Relaxed surfaces of Tl2O3 (Ia-3)

Miller indices refer to the conventional cell with roughly a = 10.5 Å. A slab's termination, or an adsorbate's site, needn't be the most stable one. Unless it was free, the lattice is the bulk crystal's, which may come from another functional.

A (111) slab (96 O and 64 Tl atoms), relaxed in r2SCAN+rVV10:
160
Lattice="14.9396 0 0 7.4698 12.938 0 0 0 25.6922" pbc="T T F"
O 15.017 2.086 7.235
O 9.237 11.828 7.235
O 20.565 11.962 7.235
O 3.825 1.893 7.609
O 7.288 2.251 7.629
O 11.387 2.366 7.609
O 9.346 5.185 7.629
O 5.776 5.501 7.629
O 7.197 8.679 7.609
O 12.935 5.249 7.706
O 18.866 8.577 7.706
O 13.018 12.05 7.706
Tl 9.337 3.007 8.035
Tl 5.405 3.348 8.035
Tl 7.666 6.583 8.035
Tl 0 0 8.08
Tl 11.521 0.193 8.193
Tl 1.876 2.865 8.193
Tl 9.013 9.881 8.193
Tl 7.369 0.092 8.281
Tl 11.176 6.336 8.281
Tl 3.865 6.511 8.281
Tl 13.348 3.092 8.393
Tl 20.528 10.013 8.393
Tl 10.943 12.771 8.393
Tl 14.628 6.325 8.508
Tl 17.087 9.505 8.508
Tl 13.103 10.045 8.508
O 16.528 7.245 8.626
O 12.949 7.94 8.626
O 15.341 10.692 8.626
O 9.417 0.702 8.772
O 3.369 4.432 8.772
O 9.623 7.804 8.772
O 15.252 4.201 9.13
O 10.952 10.567 9.13
O 18.615 11.108 9.13
O 1.695 0.96 9.377
O 13.26 0.988 9.377
O 7.454 10.99 9.377
O 5.735 3.292 10.239
O 9.221 3.32 10.239
O 7.454 6.325 10.239
O 7.159 0.087 10.519
O 11.285 6.156 10.519
O 3.966 6.695 10.519
O 4.092 0.025 10.685
O 12.872 3.531 10.685
O 5.445 9.382 10.685
O 14.612 6.557 10.787
O 16.894 9.376 10.787
O 13.312 9.943 10.787
Tl 9.084 1.196 11.085
Tl 3.964 4.473 11.085
Tl 16.769 7.225 11.136
Tl 9.361 7.269 11.085
Tl 12.812 7.741 11.136
Tl 15.238 10.91 11.136
Tl 7.47 4.313 11.296
Tl 14.869 4.319 11.343
Tl 18.704 10.718 11.343
Tl 11.245 10.839 11.343
Tl 2.105 0.924 11.519
Tl 5.59 1.376 11.517
Tl 13.087 1.361 11.519
Tl 10.953 4.153 11.517
Tl 5.866 7.408 11.517
Tl 7.217 10.653 11.519
O 15.215 2.15 11.892
O 16.927 5.11 11.915
O 10.901 8.662 11.915
O 9.195 11.625 11.892
O 16.991 12.104 11.915
O 20.409 12.101 11.892
O 10.904 1.91 12.116
O 3.672 2.54 12.116
O 7.834 8.488 12.116
O 7.492 2.301 12.355
O 5.717 5.299 12.355
O 9.201 5.337 12.355
O 13.209 7.601 13.338
O 16.692 7.639 13.338
O 14.918 10.637 13.338
O 14.575 4.45 13.576
O 18.738 10.398 13.576
O 11.506 11.028 13.576
O 2 0.837 13.801
O 5.419 0.834 13.777
O 13.215 1.314 13.801
O 11.508 4.276 13.777
O 5.483 7.828 13.777
O 7.195 10.788 13.801
Tl 15.192 2.285 14.174
Tl 16.543 5.53 14.175
Tl 11.457 8.785 14.175
Tl 9.323 11.577 14.174
Tl 16.819 11.562 14.175
Tl 20.304 12.014 14.174
Tl 11.164 2.099 14.349
Tl 3.706 2.22 14.349
Tl 7.54 8.619 14.349
Tl 14.94 8.625 14.396
Tl 7.172 2.028 14.557
Tl 9.597 5.197 14.557
Tl 5.641 5.713 14.557
Tl 13.048 5.669 14.607
Tl 18.446 8.465 14.607
Tl 13.325 11.742 14.607
O 9.097 2.995 14.906
O 5.515 3.562 14.906
O 7.797 6.381 14.906
O 16.964 3.556 15.007
O 9.537 9.407 15.007
O 18.317 12.913 15.007
O 18.444 6.243 15.173
O 11.125 6.782 15.173
O 15.25 12.851 15.173
O 14.956 6.613 15.453
O 13.189 9.618 15.453
O 16.674 9.646 15.453
O 14.955 1.948 16.315
O 9.149 11.95 16.315
O 20.714 11.978 16.315
O 3.794 1.83 16.562
O 11.458 2.371 16.562
O 7.157 8.737 16.562
O 12.786 5.134 16.92
O 19.04 8.506 16.92
O 12.993 12.236 16.92
O 7.068 2.246 17.066
O 9.46 4.998 17.066
O 5.881 5.693 17.066
Tl 9.306 2.893 17.184
Tl 5.322 3.433 17.184
Tl 7.781 6.613 17.184
Tl 11.466 0.167 17.299
Tl 1.882 2.925 17.299
Tl 9.062 9.846 17.299
Tl 18.544 6.427 17.411
Tl 11.234 6.602 17.411
Tl 15.041 12.846 17.411
Tl 13.397 3.057 17.5
Tl 20.533 10.073 17.5
Tl 10.889 12.746 17.5
Tl 0 0 17.612
Tl 14.743 6.355 17.657
Tl 17.004 9.59 17.657
Tl 13.072 9.931 17.657
O 9.391 0.888 17.986
O 3.543 4.361 17.986
O 9.475 7.689 17.986
O 15.213 4.259 18.083
O 16.634 7.437 18.063
O 13.063 7.753 18.063
O 11.022 10.572 18.083
O 15.122 10.687 18.063
O 18.584 11.045 18.083
O 1.845 0.976 18.457
O 13.172 1.11 18.457
O 7.393 10.853 18.457

A (210) slab (120 O and 80 Tl atoms), relaxed in r2SCAN+rVV10:
200
Lattice="10.5639 0 0 0 23.6215 0 0 0 27.3843" pbc="T T F"
O 9.109 1.406 7.377
O 3.732 7.291 7.445
O 6.737 13.217 7.377
O 1.55 19.102 7.445
Tl 4.868 5.651 8.062
Tl 0.414 17.461 8.062
Tl 7.835 11.619 8.2
Tl 8.011 23.43 8.2
O 6.309 4.091 8.325
O 6.426 9.743 8.296
O 9.537 15.902 8.325
O 9.42 21.554 8.296
O 3.472 3.996 8.581
O 9.257 10.119 8.631
O 1.81 15.807 8.581
O 6.588 21.93 8.631
Tl 10.166 2.1 8.988
Tl 2.58 8.015 8.989
Tl 5.68 13.911 8.988
Tl 2.702 19.826 8.989
Tl 4.855 2.448 9.133
Tl 7.889 8.339 9.084
Tl 0.427 14.259 9.133
Tl 7.957 20.15 9.084
O 3.623 0.566 9.446
O 6.249 6.7 9.444
O 1.659 12.377 9.446
O 9.597 18.511 9.444
O 6.471 1.1 9.532
O 9.374 12.911 9.532
O 9.106 6.677 9.584
O 6.74 18.488 9.584
O 1.533 6.214 9.655
O 3.748 18.024 9.655
Tl 7.708 4.967 9.825
Tl 8.138 16.778 9.825
O 9.291 0.312 10.057
Tl 5.377 10.242 10.115
O 6.554 12.122 10.057
Tl 10.469 22.052 10.115
O 1.205 9.028 10.223
Tl 0.079 10.991 10.158
O 4.077 20.839 10.223
Tl 5.203 22.801 10.158
O 1.094 2.609 10.318
O 4.188 14.42 10.318
O 8.85 3.229 10.53
Tl 2.526 4.491 10.507
O 6.995 15.04 10.53
Tl 2.756 16.301 10.507
O 4.02 8.524 10.703
O 1.262 20.335 10.703
Tl 0.221 6.967 11.148
O 6.937 8.958 11.057
Tl 5.061 18.778 11.148
O 8.909 20.768 11.057
O 3.983 2.906 11.233
O 1.298 14.716 11.233
Tl 2.611 1.097 11.322
Tl 7.769 1.255 11.341
Tl 2.671 12.908 11.322
Tl 8.077 13.066 11.341
Tl 5.595 7.128 11.53
Tl 10.251 18.939 11.53
O 4.155 11.206 11.619
O 1.127 23.017 11.619
O 6.833 5.174 11.887
O 9.088 11.098 11.89
O 9.012 16.984 11.887
O 6.758 22.909 11.89
O 3.987 5.69 11.975
O 1.295 17.5 11.975
O 1.115 4.98 12.191
Tl 2.678 9.542 12.216
O 1.31 11.289 12.191
O 4.167 16.791 12.191
Tl 2.604 21.353 12.216
O 3.972 23.099 12.191
Tl 10.454 3.184 12.273
Tl 5.392 14.995 12.273
O 9.37 7.441 12.678
O 6.476 19.252 12.678
Tl 5.193 3.903 12.798
Tl 8.04 9.347 12.832
Tl 0.089 15.714 12.798
Tl 7.806 21.157 12.832
O 6.368 2.016 12.904
O 1.634 7.802 12.947
O 9.478 13.827 12.904
O 3.648 19.613 12.947
O 9.246 1.434 13.055
O 6.6 13.245 13.055
O 1.563 1.834 13.166
O 3.719 13.645 13.166
O 6.546 7.626 13.504
O 9.3 19.437 13.504
Tl 0.278 0 13.692
Tl 5.509 0 13.692
Tl 2.641 5.905 13.692
Tl 7.923 5.905 13.692
Tl 5.004 11.811 13.692
Tl 10.337 11.811 13.692
Tl 2.641 17.716 13.692
Tl 7.923 17.716 13.692
O 9.3 4.184 13.88
O 6.546 15.995 13.88
O 3.719 9.977 14.218
O 1.563 21.787 14.218
O 6.6 10.377 14.329
O 9.246 22.187 14.329
O 3.648 4.009 14.438
O 1.634 15.819 14.438
O 9.478 9.794 14.48
O 6.368 21.605 14.48
Tl 7.806 2.464 14.552
Tl 0.089 7.908 14.587
Tl 8.04 14.275 14.552
Tl 5.193 19.719 14.587
O 6.476 4.369 14.707
O 9.37 16.18 14.707
Tl 5.392 8.626 15.111
Tl 10.454 20.437 15.111
O 3.972 0.522 15.193
Tl 2.604 2.269 15.168
O 4.167 6.83 15.193
O 1.31 12.333 15.193
Tl 2.678 14.079 15.168
O 1.115 18.641 15.193
O 1.295 6.121 15.41
O 3.987 17.932 15.41
O 6.758 0.713 15.494
O 9.012 6.637 15.497
O 9.088 12.524 15.494
O 6.833 18.448 15.497
O 1.127 0.604 15.766
O 4.155 12.415 15.766
Tl 10.251 4.683 15.854
Tl 5.595 16.494 15.854
Tl 8.077 10.556 16.043
Tl 7.769 22.367 16.043
Tl 2.671 10.714 16.062
Tl 2.611 22.524 16.062
Tl 5.061 4.844 16.236
O 1.298 8.905 16.151
Tl 0.221 16.655 16.236
O 3.983 20.716 16.151
O 8.909 2.853 16.327
O 6.937 14.664 16.327
O 1.262 3.287 16.681
O 4.02 15.097 16.681
Tl 2.756 7.32 16.878
O 6.995 8.582 16.854
Tl 2.526 19.131 16.878
O 8.85 20.392 16.854
O 4.188 9.202 17.066
O 1.094 21.012 17.066
Tl 5.203 0.82 17.227
O 4.077 2.783 17.161
Tl 0.079 12.631 17.227
O 1.205 14.593 17.161
Tl 10.469 1.569 17.27
O 6.554 11.499 17.327
Tl 5.377 13.38 17.27
O 9.291 23.31 17.327
Tl 8.138 6.844 17.559
Tl 7.708 18.654 17.559
O 3.748 5.597 17.729
O 1.533 17.408 17.729
O 6.74 5.134 17.801
O 9.106 16.945 17.801
O 9.597 5.11 17.94
O 9.374 10.711 17.853
O 1.659 11.245 17.939
O 6.249 16.921 17.94
O 6.471 22.522 17.853
O 3.623 23.056 17.939
Tl 7.957 3.472 18.3
Tl 0.427 9.363 18.251
Tl 7.889 15.282 18.3
Tl 4.855 21.174 18.251
Tl 2.702 3.796 18.395
Tl 5.68 9.711 18.396
Tl 2.58 15.606 18.395
Tl 10.166 21.522 18.396
O 6.588 1.691 18.753
O 1.81 7.815 18.803
O 9.257 13.502 18.753
O 3.472 19.626 18.803
O 9.42 2.068 19.089
O 9.537 7.72 19.059
O 6.426 13.879 19.089
O 6.309 19.531 19.059
Tl 8.011 0.191 19.184
Tl 7.835 12.002 19.184
Tl 0.414 6.16 19.323
Tl 4.868 17.971 19.323
O 1.55 4.52 19.939
O 3.732 16.331 19.939
O 6.737 10.404 20.007
O 9.109 22.215 20.007

A (332) slab (120 O and 80 Tl atoms), relaxed in r2SCAN+rVV10 with the first 77 atoms held:
200
Lattice="14.9396 0 0 0 17.5182 0 0 0 26.6179" pbc="T T F"
Tl 2.113 3.877 11.126
O 12.91 16.868 11.088
Tl 7.715 0.901 11.245
O 5.714 8.294 11.23
O 9.175 8.379 11.215
O 14.89 13.725 11.19
O 9.449 16.911 11.163
O 0.273 5.11 11.257
O 11.478 14.139 11.385
Tl 3.735 0.796 11.467
Tl 11.205 0.796 11.467
O 3.685 5.523 11.453
O 3.785 13.588 11.482
O 10.931 4.972 11.55
Tl 14.694 0.692 11.689
O 7.52 5.385 11.745
O 13.234 10.731 11.719
O 1.755 10.816 11.704
O 7.196 14.001 11.677
O 9.499 2.242 11.847
O 12.96 2.2 11.772
Tl 5.357 15.234 11.808
O 1.706 1.734 11.854
Tl 1.867 14.815 11.882
Tl 9.337 14.815 11.882
O 5.441 11.049 12.117
Tl 13.318 15.025 12.252
Tl 11.45 12.049 12.371
O 14.616 7.684 12.526
O 3.412 16.3 12.458
Tl 0 11.944 12.593
Tl 7.47 11.944 12.593
O 11.528 7.588 12.729
O 0.323 16.205 12.661
Tl 3.489 11.84 12.816
Tl 1.622 8.864 12.935
O 9.499 12.839 13.07
O 5.44 4.128 13.34
O 13.233 4.637 13.333
Tl 5.602 9.073 13.305
Tl 13.072 9.073 13.305
O 7.42 0.985 13.442
O 1.98 4.17 13.415
Tl 9.583 8.654 13.379
Tl 0.245 5.679 13.498
O 7.743 9.888 13.51
O 13.184 13.072 13.483
O 1.706 13.157 13.468
O 4.008 1.398 13.637
O 11.254 0.847 13.734
Tl 3.735 5.574 13.72
Tl 11.205 5.574 13.72
O 11.155 10.301 13.705
O 3.461 9.749 13.802
O 14.666 1.26 13.93
Tl 7.224 5.469 13.942
O 5.49 6.978 14.024
O 0.05 10.163 13.997
O 5.764 15.509 13.972
O 9.225 15.594 13.957
Tl 1.867 2.075 14.135
Tl 9.337 2.075 14.135
Tl 12.827 2.494 14.061
O 9.176 6.511 14.106
O 2.029 7.02 14.099
O 12.911 15.827 14.369
Tl 5.848 2.284 14.505
Tl 3.98 16.827 14.624
O 10.881 3.56 14.711
O 7.147 12.462 14.778
Tl 0 16.722 14.846
Tl 7.47 16.722 14.846
O 7.793 3.464 14.913
O 4.058 12.366 14.981
Tl 10.959 16.617 15.068
Tl 9.092 13.641 15.187
O 2.029 0.098 15.323
O 1.768 1.035 7.267
O 13.198 1.24 7.317
O 5.545 1.519 7.771
Tl 7.553 2.213 8.128
Tl 11.532 2.435 8.107
O 14.655 15.497 8.105
Tl 14.927 2.304 8.219
O 9.478 3.081 8.276
O 11.433 15.418 8.258
Tl 3.381 2.106 8.39
Tl 1.541 16.746 8.445
O 7.825 0.059 8.744
O 13.273 12.421 8.732
O 1.895 12.13 8.778
Tl 13.086 16.922 8.755
Tl 5.609 17.046 8.836
O 1.708 3.454 8.895
O 7.504 9.061 8.931
O 5.466 12.198 8.864
Tl 9.638 16.455 8.928
O 13.165 3.524 8.965
Tl 0.203 13.533 8.977
O 11.131 0.587 9.215
O 11.253 8.985 9.242
O 3.898 9.371 9.224
Tl 11.377 13.518 9.219
O 14.769 9.297 9.294
Tl 3.695 13.349 9.25
O 5.467 14.984 9.337
O 3.492 0.066 9.353
O 5.644 6.025 9.442
O 0.049 0.493 9.548
O 9.237 6.009 9.473
Tl 12.88 10.387 9.532
Tl 7.158 13.395 9.478
O 9.065 14.338 9.453
O 2.132 14.892 9.485
Tl 1.862 10.061 9.595
Tl 9.337 9.994 9.684
Tl 5.857 10.206 9.928
O 12.958 6.378 9.965
O 10.853 11.629 10.11
O 7.216 2.872 10.222
Tl 7.466 7.16 10.159
Tl 4.016 7.323 10.151
Tl 14.828 7.268 10.34
O 7.803 11.443 10.435
O 4.099 2.804 10.456
Tl 10.948 7.089 10.473
Tl 9.105 4.151 10.633
O 1.938 7.948 10.715
Tl 5.616 4.381 10.996
Tl 13.077 4.354 11.013
O 5.826 17.36 11.077
Tl 5.601 13.866 15.513
O 5.772 9.459 15.612
Tl 2.144 13.417 15.614
Tl 13.11 13.854 15.555
O 5.719 0.349 15.729
O 9.194 0.4 15.716
O 0.021 5.677 15.686
O 12.854 8.89 15.655
O 0.304 14.617 15.735
O 9.427 8.861 15.818
Tl 7.728 10.426 15.76
O 3.794 5.53 15.948
O 11.468 6.197 15.883
O 3.673 15.084 15.911
Tl 3.724 10.267 16.019
Tl 11.231 10.328 16.039
O 10.97 14.498 16.053
O 1.667 2.802 16.199
O 13.239 2.834 16.189
Tl 14.714 10.162 16.249
O 9.526 11.764 16.233
O 7.526 14.934 16.229
O 7.092 6.128 16.333
Tl 5.302 7.247 16.289
O 1.731 11.251 16.316
O 13.062 11.753 16.291
Tl 9.32 6.801 16.362
Tl 1.887 6.789 16.474
O 5.543 3.191 16.71
Tl 13.418 6.972 16.692
Tl 11.462 4.125 16.936
O 3.532 8.243 16.908
O 14.573 17.218 16.989
Tl 7.574 3.898 17.105
O 0.278 8.215 17.091
Tl 3.412 3.778 17.243
Tl 14.934 4.003 17.301
O 11.548 17.067 17.344
Tl 1.567 0.937 17.506
O 9.393 4.955 17.5
Tl 13.049 1.195 17.697
Tl 5.609 1.111 17.839
O 5.351 13.857 17.844
Tl 9.519 0.758 17.902
Tl 0.333 15.26 17.935
O 1.831 5.092 17.981
O 13.158 5.212 17.954
O 7.511 10.564 17.992
O 2.082 13.773 18.001
O 13.382 14.311 17.978
O 7.651 1.895 18.147
O 11.103 2.235 18.095
Tl 3.752 15.387 18.129
O 3.562 1.776 18.181
Tl 11.119 15.166 18.224
O 11.165 10.625 18.316
O 3.938 11.059 18.315
Tl 7.274 15.16 18.432
O 14.851 2.104 18.51
Tl 1.882 11.657 18.525
Tl 9.383 11.848 18.522
Tl 5.944 11.886 18.524
Tl 12.833 12.144 18.525
O 14.771 11.149 18.638
O 1.975 16.525 18.584
O 5.567 16.56 18.645
O 9.141 16.248 18.687
O 7.743 13.116 19.204
O 11.035 13.309 19.19

A (332) slab (120 O and 80 Tl atoms), relaxed in r2SCAN+rVV10 with the first 77 atoms held:
200
Lattice="14.9396 0 0 0 17.5182 0 0 0 26.3251" pbc="T T F"
O 4.058 2.811 10.991
Tl 10.959 7.062 11.078
Tl 9.092 4.086 11.197
O 2.029 8.061 11.332
Tl 2.113 3.877 11.641
Tl 5.602 4.295 11.567
Tl 13.072 4.295 11.567
O 12.91 16.868 11.602
O 5.764 17.377 11.595
O 5.714 8.294 11.745
O 9.175 8.379 11.73
O 14.89 13.725 11.704
O 9.449 16.911 11.677
Tl 7.715 0.901 11.76
O 0.273 5.11 11.772
O 11.478 14.139 11.899
Tl 3.735 0.796 11.982
Tl 11.205 0.796 11.982
O 3.685 5.523 11.967
O 3.785 13.588 11.996
O 10.931 4.972 12.064
Tl 14.694 0.692 12.204
O 13.234 10.731 12.234
O 1.755 10.816 12.219
O 7.196 14.001 12.192
O 12.96 2.2 12.286
O 7.52 5.385 12.259
Tl 5.357 15.234 12.323
O 1.706 1.734 12.368
O 9.499 2.242 12.361
Tl 1.867 14.815 12.397
Tl 9.337 14.815 12.397
O 5.441 11.049 12.631
Tl 13.318 15.025 12.767
Tl 11.45 12.049 12.886
O 14.616 7.684 13.04
O 3.412 16.3 12.973
Tl 0 11.944 13.108
Tl 7.47 11.944 13.108
O 11.528 7.588 13.243
O 0.323 16.205 13.175
Tl 3.489 11.84 13.33
Tl 1.622 8.864 13.449
O 9.499 12.839 13.585
O 13.233 4.637 13.847
Tl 5.602 9.073 13.819
Tl 13.072 9.073 13.819
O 5.44 4.128 13.854
O 1.98 4.17 13.93
Tl 9.583 8.654 13.893
O 7.42 0.985 13.957
Tl 0.245 5.679 14.012
O 7.743 9.888 14.024
O 13.184 13.072 13.997
O 1.706 13.157 13.982
O 11.254 0.847 14.249
O 4.008 1.398 14.151
Tl 3.735 5.574 14.234
Tl 11.205 5.574 14.234
O 11.155 10.301 14.219
O 3.461 9.749 14.317
O 14.666 1.26 14.444
Tl 7.224 5.469 14.456
O 5.49 6.978 14.538
O 0.05 10.163 14.511
O 5.764 15.509 14.486
O 9.225 15.594 14.471
Tl 1.867 2.075 14.649
Tl 9.337 2.075 14.649
Tl 12.827 2.494 14.575
O 9.176 6.511 14.621
O 2.029 7.02 14.613
O 12.911 15.827 14.883
Tl 5.848 2.284 15.019
Tl 3.98 16.827 15.138
O 10.881 3.56 15.225
O 7.147 12.462 15.292
O 0.077 4.147 7.208
O 3.747 3.78 7.426
O 11.426 4.685 7.546
O 7.304 4.399 7.603
O 1.726 0.961 7.723
O 13.104 1.169 7.712
Tl 9.358 5.035 7.958
Tl 1.806 5.134 8.06
Tl 5.219 5.118 8.099
O 5.557 1.327 8.197
Tl 13.397 5.372 8.311
Tl 0.01 2.256 8.399
Tl 11.567 2.456 8.466
O 3.458 6.425 8.502
Tl 7.412 2.31 8.595
O 0.192 6.569 8.697
O 14.626 15.505 8.677
Tl 3.394 2.094 8.757
O 11.393 15.468 8.783
O 9.483 3.02 8.956
Tl 1.506 16.774 9.02
O 13.237 12.442 9.243
O 1.892 12.153 9.286
Tl 5.599 17.033 9.336
Tl 13.066 16.974 9.261
O 7.862 0.171 9.359
O 7.53 9.001 9.446
O 5.486 12.245 9.367
Tl 9.637 16.534 9.432
O 1.67 3.416 9.524
O 13.219 3.477 9.525
Tl 0.192 13.542 9.495
O 11.156 0.675 9.742
O 3.942 9.445 9.724
Tl 11.367 13.547 9.731
O 3.45 0.135 9.848
O 11.255 8.933 9.778
Tl 3.693 13.369 9.762
O 9.229 5.992 9.914
O 14.768 9.362 9.913
O 5.475 15.009 9.873
O 14.925 0.593 10.012
O 5.843 5.936 9.982
Tl 7.178 13.409 9.984
O 9.069 14.355 9.979
O 2.137 14.91 10.019
Tl 1.884 10.085 10.118
Tl 12.872 10.397 10.052
Tl 9.35 9.992 10.162
O 12.869 6.293 10.396
Tl 5.862 10.222 10.419
Tl 3.948 7.316 10.553
O 10.841 11.616 10.613
O 7.185 2.881 10.754
Tl 7.47 7.223 10.831
Tl 14.92 7.249 10.788
O 7.788 11.409 10.94
Tl 7.455 16.723 15.298
O 7.801 3.5 15.392
Tl 0.011 16.716 15.359
Tl 10.964 16.602 15.519
O 4.07 12.262 15.64
Tl 9.095 13.597 15.701
O 2.033 0.076 15.847
Tl 5.595 13.839 16.148
Tl 13.085 13.77 16.15
O 9.157 0.396 16.19
O 0.003 5.717 16.182
O 12.793 8.918 16.185
O 0.214 14.585 16.233
O 5.721 0.371 16.251
O 5.874 9.509 16.255
Tl 7.759 10.449 16.251
Tl 2.075 13.336 16.255
O 11.48 6.196 16.38
O 9.466 8.867 16.366
O 3.69 15.024 16.39
O 3.82 5.584 16.48
Tl 3.605 10.264 16.489
Tl 11.239 10.461 16.457
O 10.932 14.445 16.56
O 1.702 2.816 16.71
O 13.273 2.888 16.682
Tl 14.717 10.232 16.722
O 7.577 14.948 16.702
O 7.114 6.154 16.842
Tl 5.335 7.278 16.802
O 9.455 11.643 16.845
Tl 9.347 6.812 16.876
O 1.688 11.234 16.905
O 13.033 11.677 16.882
Tl 1.873 6.853 16.964
O 5.608 3.227 17.234
Tl 13.419 7.017 17.197
O 3.577 8.317 17.422
Tl 11.506 4.166 17.463
O 14.587 17.212 17.536
Tl 7.629 3.916 17.603
O 0.266 8.28 17.575
O 11.508 17.261 17.704
Tl 3.408 3.862 17.766
Tl 0.016 4.049 17.801
Tl 1.632 0.966 18.038
O 9.415 4.988 18.028
Tl 13.097 1.252 18.185
Tl 9.613 0.869 18.308
Tl 5.602 1.224 18.345
Tl 0.329 15.279 18.423
O 1.812 5.198 18.467
O 13.186 5.278 18.473
O 1.976 13.883 18.473
O 5.521 14.066 18.495
O 13.139 14.501 18.501
O 7.753 1.898 18.633
Tl 11.2 15.274 18.635
O 11.189 2.344 18.679
Tl 3.74 15.33 18.656
O 3.577 1.958 18.756
Tl 7.199 15.473 18.783
O 14.893 2.153 18.997
O 2.082 16.629 19.086
O 9.272 16.098 19.159
O 5.565 16.792 19.227

A (110) slab (48 O and 32 Tl atoms), relaxed in r2SCAN+rVV10 with the first 33 atoms held:
80
Lattice="9.1486 0 0 -3.0495 8.6254 0 0 0 28.0408" pbc="T T F"
Tl 7.824 1.362 11.18
Tl 1.725 5.674 11.18
O 0.899 0.798 11.342
O 2.069 3.486 11.292
O 0.899 7.827 11.342
Tl 4.374 3.376 11.426
O 6.998 0 12.725
Tl 7.423 4.454 12.802
O -2.333 6.684 12.774
O 3.766 1.812 12.998
Tl 1.525 2.156 13.048
Tl 4.574 6.469 13.048
O -0.716 2.501 13.098
O 2.333 6.254 13.321
Tl 1.725 8.484 13.293
O 5.2 4.313 13.371
Tl 7.824 0.936 14.67
O 0.981 0.827 14.803
O 2.15 3.514 14.753
O -0.899 5.111 14.754
Tl 4.374 2.951 14.915
Tl -1.725 7.264 14.915
O 0.453 7.669 15.027
O 5.646 1.042 15.077
O 5.118 7.325 15.077
Tl 1.324 5.533 15.161
O 8.168 2.128 16.509
Tl 1.324 2.298 16.537
O 5.383 4.184 16.459
O 2.597 6.627 16.733
Tl 4.574 0 16.783
O 3.502 1.998 16.832
Tl -1.525 4.313 16.783
O 5.417 8.022 7.249
O 5.134 0.889 7.29
O 3.889 5.062 7.383
O -0.441 5.543 7.432
O 2.085 2.887 7.523
Tl 4.415 2.942 7.548
Tl 1.649 4.977 7.51
Tl -1.77 7.237 7.538
O 6.643 3.256 7.569
Tl 7.378 1.218 7.718
Tl 4.359 6.574 8.98
O -0.718 8.495 8.97
O 2.039 6.464 9.055
Tl 7.617 4.289 9.232
Tl 4.585 0.012 9.285
O -0.421 2.327 9.272
O 6.513 6.253 9.371
Tl 1.727 2 9.549
O 6.853 0.057 9.626
O 4.004 2.159 9.653
Tl -1.32 7.403 10.949
O 6.56 3.258 11.015
O -0.467 5.266 10.989
O 4.022 5.614 11.007
Tl 4.779 6.321 17.019
O 0.716 4.444 17.121
O -2.07 6.509 17.114
O 0.963 1.286 18.443
Tl 4.739 3.066 18.424
O 5.668 0.944 18.531
O 0.474 7.519 18.502
Tl 7.837 1.381 18.677
O 6.937 3.515 18.75
Tl 1.732 5.676 18.714
O 3.913 5.092 18.822
O 5.172 7.801 18.796
Tl -1.711 7.679 18.997
Tl 4.318 0.167 20.239
O 3.776 2.33 20.293
O 0.924 4.383 20.273
Tl 1.561 2.215 20.407
Tl 4.575 6.46 20.461
Tl -1.242 4.222 20.578
O 2.557 7.047 20.622
O 6.661 5.981 20.65
O 2.153 0.061 20.796
O -0.674 2.143 20.802
